Relaxed structures: P-4m2 InGaAs2(100) [zincblende (110)] on F-43m CdSe(110)

1 cell of InGaAs2(100) on 1 of CdSe(110), with [010] along [1-10]; the film is strained by +4.7% and +3.1% in the plane and −1.9% along its normal. The learned potential PET-MAD placed the film on the substrate, for up to three pairs of terminations. DFT then relaxed up to 6 Å on each side of the interface, with the rest of the substrate held and the rest of the film rigid, and the same atoms of each slab alone.

The interface (12 As, 11 Cd, 6 Ga, 6 In and 11 Se atoms), relaxed in r2SCAN+rVV10:
46
Lattice="4.3211 0 0 0 6.1109 0 0 0 60.48" pbc="T T F"
Se 2.166 1.693 7.14
Cd 0.005 0.479 7.872
Cd 2.165 3.071 9.365
Se 0.004 4.598 9.534
Se 2.165 1.574 11.602
Cd 0.005 0.041 11.691
Cd 2.161 3.055 13.797
Se 0 4.583 13.797
Cd 0 0 15.957
Se 2.161 1.528 15.957
Cd 2.161 3.055 18.118
Se 0 4.583 18.118
Cd 0 0 20.278
Se 2.161 1.528 20.278
Cd 2.161 3.055 22.439
Se 0 4.583 22.439
Cd 4.311 0.032 24.566
Se 2.151 1.552 24.619
Se 4.302 4.608 26.71
Cd 2.141 3.088 26.785
Se 2.13 1.528 28.965
Cd 4.29 6.024 28.956
As 4.286 4.258 30.881
Ga 2.125 2.943 31.016
In 4.283 5.928 32.926
As 2.122 1.409 32.962
Ga 2.119 2.874 34.98
As 4.28 4.247 34.971
As 2.118 1.42 37.002
In 4.278 5.943 37.001
Ga 2.117 2.872 39.027
As 4.279 4.25 39.025
In 4.278 5.943 41.049
As 2.118 1.42 41.05
Ga 2.117 2.872 43.075
As 4.279 4.25 43.073
As 2.118 1.42 45.098
In 4.278 5.943 45.097
Ga 2.117 2.872 47.123
As 4.279 4.25 47.121
In 4.282 5.953 49.132
As 2.122 1.453 49.155
Ga 2.126 2.876 51.226
As 4.286 4.239 51.201
In 4.281 0.256 52.725
As 2.123 1.612 53.349

The strained slab of P-4m2 InGaAs2(100) [zincblende (110)] alone (12 As, 6 Ga and 6 In atoms), relaxed in r2SCAN+rVV10:
24
Lattice="4.3211 0 0 0 6.1109 0 0 0 35.84" pbc="T T F"
As 4.273 4.356 6.584
Ga 2.113 3.286 7.335
In 4.274 5.924 8.743
As 2.113 1.393 8.897
Ga 2.111 2.889 10.911
As 4.271 4.272 10.851
As 2.109 1.425 12.91
In 4.269 5.947 12.909
Ga 2.108 2.876 14.935
As 4.27 4.254 14.933
As 2.109 1.425 16.959
In 4.269 5.947 16.957
Ga 2.108 2.876 18.983
As 4.27 4.254 18.981
As 2.109 1.425 21.007
In 4.269 5.947 21.006
Ga 2.108 2.876 23.032
As 4.27 4.254 23.03
In 4.273 5.957 25.041
As 2.113 1.458 25.064
Ga 2.116 2.88 27.134
As 4.277 4.243 27.109
In 4.272 0.26 28.634
As 2.114 1.616 29.257

The interface (12 As, 11 Cd, 6 Ga, 6 In and 11 Se atoms), relaxed in r2SCAN+rVV10:
46
Lattice="4.3211 0 0 0 6.1109 0 0 0 60.48" pbc="T T F"
Se 2.166 1.693 7.035
Cd 0.005 0.479 7.767
Cd 2.165 3.071 9.26
Se 0.004 4.598 9.429
Se 2.165 1.574 11.497
Cd 0.005 0.041 11.586
Cd 2.161 3.055 13.692
Se 0 4.583 13.692
Cd 0 0 15.852
Se 2.161 1.528 15.852
Cd 2.161 3.055 18.013
Se 0 4.583 18.013
Cd 0 0 20.173
Se 2.161 1.528 20.173
Cd 2.161 3.055 22.334
Se 0 4.583 22.334
Se 2.162 1.522 24.485
Cd 0.002 6.109 24.488
Cd 2.163 3.07 26.619
Se 0.002 4.588 26.655
Se 2.158 1.469 28.749
Cd 4.319 5.997 28.911
In 2.157 2.896 30.999
As 4.319 4.411 30.979
As 2.158 1.097 32.925
Ga 4.316 5.837 32.976
In 2.153 2.797 34.958
As 4.313 4.392 34.993
As 2.15 1.109 36.997
Ga 4.31 5.842 36.999
In 2.149 2.802 39.021
As 4.31 4.391 39.023
As 2.15 1.109 41.045
Ga 4.31 5.842 41.047
In 2.149 2.802 43.07
As 4.31 4.391 43.071
As 2.15 1.109 45.094
Ga 4.31 5.842 45.096
In 2.149 2.802 47.118
As 4.31 4.391 47.119
Ga 4.313 5.856 49.121
As 2.154 1.134 49.171
As 4.318 4.368 51.13
In 2.159 2.782 51.287
Ga 4.313 0.127 52.71
As 2.156 1.212 53.445

The strained slab of P-4m2 InGaAs2(100) [zincblende (110)] alone (12 As, 6 Ga and 6 In atoms), relaxed in r2SCAN+rVV10:
24
Lattice="4.3211 0 0 0 6.1109 0 0 0 35.84" pbc="T T F"
As 4.313 4.576 6.596
In 2.152 3.224 7.208
As 2.152 1.093 8.718
Ga 4.313 5.831 8.714
In 2.152 2.805 10.786
As 4.312 4.415 10.785
As 2.15 1.109 12.81
Ga 4.31 5.842 12.812
In 2.149 2.802 14.834
As 4.31 4.391 14.836
As 2.15 1.109 16.858
Ga 4.31 5.842 16.86
In 2.149 2.802 18.883
As 4.31 4.391 18.884
As 2.15 1.109 20.907
Ga 4.31 5.842 20.909
In 2.149 2.802 22.931
As 4.31 4.391 22.932
Ga 4.313 5.856 24.934
As 2.154 1.134 24.984
As 4.318 4.368 26.943
In 2.159 2.782 27.1
Ga 4.313 0.127 28.523
As 2.156 1.212 29.258
